Relaxed structures: InP/In0.625Al0.375P on In0.8125Al0.1875P(001)

Each layer is strained to the substrate's lattice, and an alloy is one quasirandom cell.

Bulk In0.625Al0.375P, strained in its (001) plane (In0.625Al0.375P), relaxed in r2SCAN+rVV10:
{"group": "Pm", "cell": {"a": 8.211, "b": 8.211, "c": 11.254, "beta": 90.0}, "sites": [["Al", "1a", 0.5038, 0, 0.5682], ["Al", "1b", 0.5034, 0.5, 0.5674], ["Al", "1b", 0.5041, 0.5, 0.0576], ["Al", "1b", 0.996, 0.5, 0.5665], ["Al", "2c", 0.7459, 0.2539, 0.8079], ["In", "1a", 0.504, 0, 0.0577], ["In", "1a", 0.9949, 0, 0.5674], ["In", "1a", 0.9961, 0, 0.0574], ["In", "1b", 0.9961, 0.5, 0.0572], ["In", "2c", 0.2544, 0.2545, 0.8079], ["In", "2c", 0.2548, 0.2544, 0.3169], ["In", "2c", 0.7457, 0.2546, 0.3181], ["P", "1a", 0.25, 0, 0.1873], ["P", "1a", 0.2629, 0, 0.682], ["P", "1a", 0.7357, 0, 0.6972], ["P", "1a", 0.7502, 0, 0.1924], ["P", "1b", 0.2497, 0.5, 0.6718], ["P", "1b", 0.2635, 0.5, 0.1769], ["P", "1b", 0.7364, 0.5, 0.1819], ["P", "1b", 0.7495, 0.5, 0.6871], ["P", "2c", 0.5013, 0.2501, 0.4562], ["P", "2c", 0.5128, 0.2635, 0.9348], ["P", "2c", 0.9878, 0.2499, 0.9244], ["P", "2c", 0.9992, 0.2636, 0.4459]]}

A superlattice of the two layers (7 Al, 41 In and 48 P atoms), relaxed in r2SCAN:
96
Lattice="8.2109 0 0 0 8.2109 0 0 0 34.8032" pbc="T T T"
In 0.01 0 0.798
In 4.094 0 0.843
In 0.012 4.105 0.84
In 4.095 4.105 0.852
P 2.04 0 2.319
P 6.169 0 2.297
P 2.049 4.106 2.338
P 6.162 4.106 2.314
In 2.049 2.048 3.81
In 6.162 2.048 3.794
In 2.049 6.163 3.81
In 6.162 6.163 3.794
P 4.109 2.051 5.283
P 8.206 2.052 5.29
P 4.109 6.16 5.283
P 8.206 6.159 5.29
In 4.108 0 6.771
In 8.209 0 6.772
In 4.107 4.106 6.77
In 8.209 4.106 6.772
P 2.052 0 8.252
P 6.159 0 8.256
P 2.052 4.106 8.256
P 6.159 4.106 8.259
In 2.049 2.05 9.74
In 6.162 2.05 9.741
In 2.049 6.161 9.74
In 6.162 6.161 9.741
P 0 2.042 11.233
P 4.106 2.049 11.217
P 0 6.169 11.233
P 4.106 6.162 11.217
In 4.107 0 12.704
In 8.21 0 12.742
In 4.107 4.106 12.692
In 8.209 4.106 12.7
P 2.073 0 14.21
P 6.138 0 14.217
P 2.056 4.106 14.171
P 6.155 4.106 14.178
In 2.075 2.07 15.673
In 6.136 2.07 15.684
In 2.075 6.141 15.673
In 6.136 6.141 15.684
P 0.005 2.05 17.124
P 0.005 6.161 17.124
P 4.1 2.15 17.208
P 4.1 6.061 17.208
In 0.01 0 18.603
In 4.096 0 18.592
In 0.01 4.105 18.594
Al 4.097 4.105 18.563
P 6.039 4.105 19.924
P 2.174 4.105 19.962
P 2.056 0 20.093
P 6.156 0 20.056
In 2.096 2.093 21.52
In 6.119 2.094 21.469
In 2.096 6.118 21.52
In 6.119 6.117 21.469
P 8.189 2.166 22.926
P 8.189 6.045 22.926
P 4.134 2.054 23.049
P 4.134 6.157 23.049
Al 4.144 0 24.297
In 8.161 0 24.286
Al 4.142 4.105 24.287
Al 8.171 4.105 24.276
P 2.051 4.105 25.441
P 2.159 0 25.562
P 6.155 4.105 25.626
P 6.039 0 25.745
In 2.093 2.093 26.972
Al 6.124 2.088 26.972
In 2.093 6.117 26.972
Al 6.124 6.122 26.972
P 8.109 2.055 28.266
P 8.109 6.155 28.266
P 4.215 2.172 28.396
P 4.215 6.038 28.396
In 8.169 0 29.746
In 4.147 0 29.752
Al 4.147 4.105 29.785
In 8.169 4.105 29.754
P 2.148 4.105 31.091
P 2.051 0 31.174
P 6.06 4.105 31.187
P 6.16 0 31.271
In 2.071 2.075 32.634
In 2.071 6.136 32.634
In 6.141 2.075 32.703
In 6.141 6.136 32.703
P 0.02 2.073 34.132
P 0.02 6.138 34.132
P 4.086 2.057 34.172
P 4.086 6.154 34.172
